Relaxed structures from a DFT study of CH2NH2 adsorbed on Si-terminated CoSi2(111)

They can include metastable forms and reference structures, such as a clean host or a free molecule. Learned potentials proposed many of the starting structures, and made any amorphous part.

A slab (CCo36H4NSi72), relaxed in rev-vdW-DF2 with the first 54 atoms held:
114
Lattice="11.3475 0 0 -5.6737 9.8272 0 0 0 27.5" pbc="T T F"
Si 0 2.184 6
Si 3.783 2.184 6
Si 7.565 2.184 6
Si -1.891 5.46 6
Si 1.891 5.46 6
Si 5.674 5.46 6
Si -3.782 8.735 6
Si 0 8.735 6
Si 3.783 8.735 6
Co 1.891 1.092 6.772
Co 5.674 1.092 6.772
Co 9.456 1.092 6.772
Co 0 4.368 6.772
Co 3.783 4.368 6.772
Co 7.565 4.368 6.772
Co -1.891 7.643 6.772
Co 1.891 7.643 6.772
Co 5.674 7.643 6.772
Si 0 0 7.544
Si 3.783 0 7.544
Si 7.565 0 7.544
Si -1.891 3.276 7.544
Si 1.891 3.276 7.544
Si 5.674 3.276 7.544
Si -3.783 6.552 7.544
Si 0 6.552 7.544
Si 3.783 6.552 7.544
Si 1.891 1.092 9.088
Si 5.674 1.092 9.088
Si 9.456 1.092 9.088
Si 0 4.368 9.088
Si 3.783 4.368 9.088
Si 7.565 4.368 9.088
Si -1.891 7.643 9.088
Si 1.891 7.643 9.088
Si 5.674 7.643 9.088
Co 0 0 9.861
Co 3.783 0 9.861
Co 7.565 0 9.861
Co -1.891 3.276 9.861
Co 1.891 3.276 9.861
Co 5.674 3.276 9.861
Co -3.783 6.552 9.861
Co 0 6.552 9.861
Co 3.783 6.552 9.861
Si 0 2.184 10.633
Si 3.783 2.184 10.633
Si 7.565 2.184 10.633
Si -1.891 5.46 10.633
Si 1.891 5.46 10.633
Si 5.674 5.46 10.633
Si -3.782 8.735 10.633
Si 0 8.735 10.633
Si 3.783 8.735 10.633
Si 0.028 0 12.195
Si -1.856 3.26 12.193
Si 1.919 3.266 12.184
Si 5.707 3.259 12.187
Si -3.743 6.518 12.192
Si 0.028 6.53 12.192
Si 3.801 6.529 12.196
Si -1.865 9.808 12.185
Si 1.922 9.812 12.19
Co 3.813 2.17 12.926
Co 7.596 2.168 12.935
Co 5.702 5.44 12.93
Co -3.759 8.706 12.921
Co 0.025 8.722 12.927
Co 3.81 8.724 12.939
Co 0.029 2.192 12.968
Co -1.852 5.433 12.954
Co 1.902 5.44 12.962
Si 1.917 1.077 13.671
Si 5.701 1.079 13.696
Si 9.481 1.083 13.718
Si 3.8 4.35 13.703
Si 7.588 4.352 13.715
Si -1.868 7.628 13.702
Si 1.912 7.634 13.709
Si 5.691 7.624 13.702
Si 0.023 4.359 13.796
Si 3.831 2.148 15.23
Si 7.582 2.167 15.245
Si 5.688 5.434 15.243
Si -3.771 8.697 15.226
Si 0.015 8.747 15.227
Si 0.029 2.206 15.294
Si -1.854 5.433 15.272
Si 1.902 5.449 15.277
Si 3.8 8.726 15.256
Co 1.916 1.05 15.946
Co 5.704 1.08 16.007
Co 9.488 1.089 16.028
Co 3.787 4.343 16.004
Co 7.584 4.359 16.021
Co -1.887 7.63 16.005
Co 1.906 7.638 16.015
Co 5.683 7.616 16.006
Co 0.036 4.386 16.241
Si -0.003 6.644 16.643
Si 1.98 3.186 16.663
Si 9.417 3.247 16.681
Si 5.681 3.266 16.694
Si 3.795 6.531 16.677
Si 7.563 6.547 16.688
Si -5.647 9.793 16.656
Si -1.878 9.817 16.671
Si 1.909 9.823 16.701
C 0.535 4.431 18.252
N 1.387 3.201 18.487
H 1.187 5.28 18.507
H 0.811 2.359 18.628
H -0.325 4.428 18.935
H 2.067 3.275 19.256

A slab (CCo36H4NSi72), relaxed in rev-vdW-DF2 with the first 54 atoms held:
114
Lattice="11.3475 0 0 -5.6737 9.8272 0 0 0 27.5" pbc="T T F"
Si 0 2.184 6
Si 3.783 2.184 6
Si 7.565 2.184 6
Si -1.891 5.46 6
Si 1.891 5.46 6
Si 5.674 5.46 6
Si -3.782 8.735 6
Si 0 8.735 6
Si 3.783 8.735 6
Co 1.891 1.092 6.772
Co 5.674 1.092 6.772
Co 9.456 1.092 6.772
Co 0 4.368 6.772
Co 3.783 4.368 6.772
Co 7.565 4.368 6.772
Co -1.891 7.643 6.772
Co 1.891 7.643 6.772
Co 5.674 7.643 6.772
Si 0 0 7.544
Si 3.783 0 7.544
Si 7.565 0 7.544
Si -1.891 3.276 7.544
Si 1.891 3.276 7.544
Si 5.674 3.276 7.544
Si -3.783 6.552 7.544
Si 0 6.552 7.544
Si 3.783 6.552 7.544
Si 1.891 1.092 9.088
Si 5.674 1.092 9.088
Si 9.456 1.092 9.088
Si 0 4.368 9.088
Si 3.783 4.368 9.088
Si 7.565 4.368 9.088
Si -1.891 7.643 9.088
Si 1.891 7.643 9.088
Si 5.674 7.643 9.088
Co 0 0 9.861
Co 3.783 0 9.861
Co 7.565 0 9.861
Co -1.891 3.276 9.861
Co 1.891 3.276 9.861
Co 5.674 3.276 9.861
Co -3.783 6.552 9.861
Co 0 6.552 9.861
Co 3.783 6.552 9.861
Si 0 2.184 10.633
Si 3.783 2.184 10.633
Si 7.565 2.184 10.633
Si -1.891 5.46 10.633
Si 1.891 5.46 10.633
Si 5.674 5.46 10.633
Si -3.782 8.735 10.633
Si 0 8.735 10.633
Si 3.783 8.735 10.633
Si -1.872 3.284 12.189
Si 1.917 3.257 12.181
Si 5.703 3.262 12.185
Si -3.75 6.543 12.193
Si 0.024 6.539 12.192
Si 3.814 6.535 12.186
Si -5.629 9.791 12.195
Si -1.863 9.804 12.181
Si 1.901 9.798 12.196
Co 0.01 2.168 12.909
Co 3.811 2.17 12.931
Co 7.591 2.171 12.924
Co 1.92 5.442 12.925
Co 5.702 5.448 12.935
Co 3.809 8.715 12.938
Co -1.868 5.471 12.962
Co -3.731 8.705 12.992
Co 0.004 8.704 12.98
Si 1.908 1.087 13.657
Si 5.691 1.079 13.689
Si 9.468 1.077 13.691
Si 0.021 4.355 13.688
Si 3.808 4.361 13.691
Si 7.584 4.357 13.708
Si 1.911 7.628 13.711
Si 5.698 7.631 13.718
Si -1.867 7.627 13.828
Si -0.016 2.173 15.208
Si 3.795 2.213 15.236
Si 7.573 2.177 15.23
Si 1.933 5.431 15.216
Si 5.689 5.448 15.242
Si -1.878 5.464 15.277
Si -3.71 8.719 15.323
Si -0.01 8.724 15.304
Si 3.8 8.716 15.251
Co 1.872 1.119 15.921
Co 5.681 1.091 15.978
Co 9.451 1.08 15.996
Co 0.006 4.329 15.986
Co 3.804 4.375 16.006
Co 7.588 4.352 16.015
Co 1.908 7.634 16.02
Co 5.703 7.646 16.025
Co -1.835 7.597 16.281
Si -0.006 0.021 16.637
Si 0.129 6.437 16.618
Si 7.568 0.008 16.66
Si 3.746 0.153 16.707
Si 9.465 3.243 16.677
Si 1.903 3.274 16.656
Si 5.684 3.269 16.678
Si 7.507 6.491 16.685
Si 3.802 6.551 16.694
N -1.564 7.998 18.326
H -0.556 8.018 18.534
C -2.137 9.364 18.514
H -3.212 9.27 18.724
H -1.985 7.298 18.948
H 4.025 0.105 19.32

A slab (CCo36H4NSi72), relaxed in rev-vdW-DF2 with the first 54 atoms held:
114
Lattice="11.3475 0 0 -5.6737 9.8272 0 0 0 27.5" pbc="T T F"
Si 0 2.184 6
Si 3.783 2.184 6
Si 7.565 2.184 6
Si -1.891 5.46 6
Si 1.891 5.46 6
Si 5.674 5.46 6
Si -3.782 8.735 6
Si 0 8.735 6
Si 3.783 8.735 6
Co 1.891 1.092 6.772
Co 5.674 1.092 6.772
Co 9.456 1.092 6.772
Co 0 4.368 6.772
Co 3.783 4.368 6.772
Co 7.565 4.368 6.772
Co -1.891 7.643 6.772
Co 1.891 7.643 6.772
Co 5.674 7.643 6.772
Si 0 0 7.544
Si 3.783 0 7.544
Si 7.565 0 7.544
Si -1.891 3.276 7.544
Si 1.891 3.276 7.544
Si 5.674 3.276 7.544
Si -3.783 6.552 7.544
Si 0 6.552 7.544
Si 3.783 6.552 7.544
Si 1.891 1.092 9.088
Si 5.674 1.092 9.088
Si 9.456 1.092 9.088
Si 0 4.368 9.088
Si 3.783 4.368 9.088
Si 7.565 4.368 9.088
Si -1.891 7.643 9.088
Si 1.891 7.643 9.088
Si 5.674 7.643 9.088
Co 0 0 9.861
Co 3.783 0 9.861
Co 7.565 0 9.861
Co -1.891 3.276 9.861
Co 1.891 3.276 9.861
Co 5.674 3.276 9.861
Co -3.783 6.552 9.861
Co 0 6.552 9.861
Co 3.783 6.552 9.861
Si 0 2.184 10.633
Si 3.783 2.184 10.633
Si 7.565 2.184 10.633
Si -1.891 5.46 10.633
Si 1.891 5.46 10.633
Si 5.674 5.46 10.633
Si -3.782 8.735 10.633
Si 0 8.735 10.633
Si 3.783 8.735 10.633
Si -1.86 3.257 12.18
Si 1.924 3.255 12.193
Si 5.706 3.254 12.192
Si -3.748 6.533 12.193
Si 0.034 6.534 12.193
Si 3.816 6.533 12.188
Si -5.64 9.807 12.194
Si -1.858 9.807 12.192
Si 1.923 9.807 12.193
Co 0.03 2.164 12.945
Co 3.812 2.163 12.947
Co 7.593 2.163 12.945
Co -1.86 5.445 12.948
Co 1.927 5.446 12.928
Co 5.699 5.444 12.927
Co -3.752 8.718 12.947
Co 0.028 8.719 12.948
Co 3.812 8.712 12.931
Si 1.914 1.078 13.714
Si 5.699 1.078 13.717
Si 9.48 1.075 13.691
Si 0.028 4.354 13.686
Si 3.808 4.353 13.707
Si 7.587 4.353 13.685
Si -1.867 7.629 13.714
Si 1.916 7.629 13.71
Si 5.698 7.628 13.708
Si 1.928 5.452 15.239
Si 5.687 5.452 15.239
Si 3.807 8.708 15.242
Si 0.014 2.176 15.276
Si 3.808 2.172 15.264
Si 7.601 2.176 15.275
Si -1.866 5.434 15.279
Si -3.76 8.72 15.265
Si 0.029 8.72 15.266
Co 1.912 1.08 16.019
Co 5.7 1.08 16.023
Co 9.479 1.061 15.973
Co 0.04 4.363 15.964
Co 3.806 4.36 16.012
Co 7.572 4.363 15.962
Co -1.868 7.632 16.02
Co 1.919 7.627 16.016
Co 5.692 7.628 16.012
Si 1.909 3.278 16.668
Si 5.693 3.278 16.67
Si 0.027 6.532 16.67
Si 3.801 6.54 16.7
Si 7.573 6.532 16.669
Si -5.665 9.811 16.672
Si -1.874 9.82 16.685
Si 1.918 9.811 16.673
Si -1.873 3.266 16.753
C -1.871 3.266 18.745
H -0.978 2.686 19.025
H 8.58 2.693 19.025
H -2.694 5.104 19.179
H -1.03 5.095 19.184
N -1.866 4.542 19.39

A slab (CCo36H4NSi72), relaxed in rev-vdW-DF2 with the first 54 atoms held:
114
Lattice="11.3475 0 0 -5.6737 9.8272 0 0 0 27.5" pbc="T T F"
Si 0 2.184 6
Si 3.783 2.184 6
Si 7.565 2.184 6
Si -1.891 5.46 6
Si 1.891 5.46 6
Si 5.674 5.46 6
Si -3.782 8.735 6
Si 0 8.735 6
Si 3.783 8.735 6
Co 1.891 1.092 6.772
Co 5.674 1.092 6.772
Co 9.456 1.092 6.772
Co 0 4.368 6.772
Co 3.783 4.368 6.772
Co 7.565 4.368 6.772
Co -1.891 7.643 6.772
Co 1.891 7.643 6.772
Co 5.674 7.643 6.772
Si 0 0 7.544
Si 3.783 0 7.544
Si 7.565 0 7.544
Si -1.891 3.276 7.544
Si 1.891 3.276 7.544
Si 5.674 3.276 7.544
Si -3.783 6.552 7.544
Si 0 6.552 7.544
Si 3.783 6.552 7.544
Si 1.891 1.092 9.088
Si 5.674 1.092 9.088
Si 9.456 1.092 9.088
Si 0 4.368 9.088
Si 3.783 4.368 9.088
Si 7.565 4.368 9.088
Si -1.891 7.643 9.088
Si 1.891 7.643 9.088
Si 5.674 7.643 9.088
Co 0 0 9.861
Co 3.783 0 9.861
Co 7.565 0 9.861
Co -1.891 3.276 9.861
Co 1.891 3.276 9.861
Co 5.674 3.276 9.861
Co -3.783 6.552 9.861
Co 0 6.552 9.861
Co 3.783 6.552 9.861
Si 0 2.184 10.633
Si 3.783 2.184 10.633
Si 7.565 2.184 10.633
Si -1.891 5.46 10.633
Si 1.891 5.46 10.633
Si 5.674 5.46 10.633
Si -3.782 8.735 10.633
Si 0 8.735 10.633
Si 3.783 8.735 10.633
Si -1.86 3.254 12.191
Si 1.922 3.257 12.178
Si 5.705 3.256 12.194
Si -3.752 6.534 12.186
Si 0.033 6.536 12.191
Si 3.816 6.534 12.192
Si -5.639 9.804 12.192
Si -1.859 9.81 12.194
Si 1.924 9.808 12.193
Co 0.028 2.16 12.944
Co 7.593 2.164 12.947
Co -1.87 5.448 12.925
Co 1.922 5.447 12.949
Co 5.708 5.446 12.929
Co -3.75 8.711 12.933
Co 0.029 8.72 12.948
Co 3.812 8.719 12.946
Co 3.812 2.168 12.951
Si 1.916 1.075 13.69
Si 5.696 1.078 13.715
Si 9.48 1.078 13.714
Si 0.02 4.354 13.664
Si 3.809 4.356 13.687
Si 7.589 4.354 13.706
Si -1.865 7.628 13.716
Si 1.915 7.631 13.71
Si 5.7 7.63 13.71
Si -1.883 5.456 15.237
Si 5.711 5.455 15.238
Si -3.749 8.707 15.244
Si 0.035 2.168 15.275
Si 3.796 2.177 15.286
Si 7.589 2.172 15.264
Si 1.913 5.434 15.286
Si 0.022 8.72 15.267
Si 3.814 8.721 15.262
Co -0.005 4.359 15.925
Co 1.915 1.06 15.972
Co 5.694 1.08 16.021
Co 9.48 1.077 16.021
Co 3.822 4.369 15.966
Co 7.585 4.361 16.011
Co -1.863 7.623 16.029
Co 1.915 7.634 16.012
Co 5.708 7.631 16.016
Si -1.875 3.276 16.659
Si 1.899 3.268 16.739
Si 5.691 3.278 16.669
Si -3.763 6.54 16.705
Si 0.026 6.517 16.683
Si 3.812 6.54 16.657
Si -5.645 9.814 16.673
Si -1.883 9.814 16.679
Si 1.909 9.818 16.682
C 1.862 3.359 18.681
H 0.936 2.841 18.978
H 2.72 2.754 19.036
H 2.739 5.181 19.1
N 1.824 4.731 19.156
H 1.47 4.806 20.11
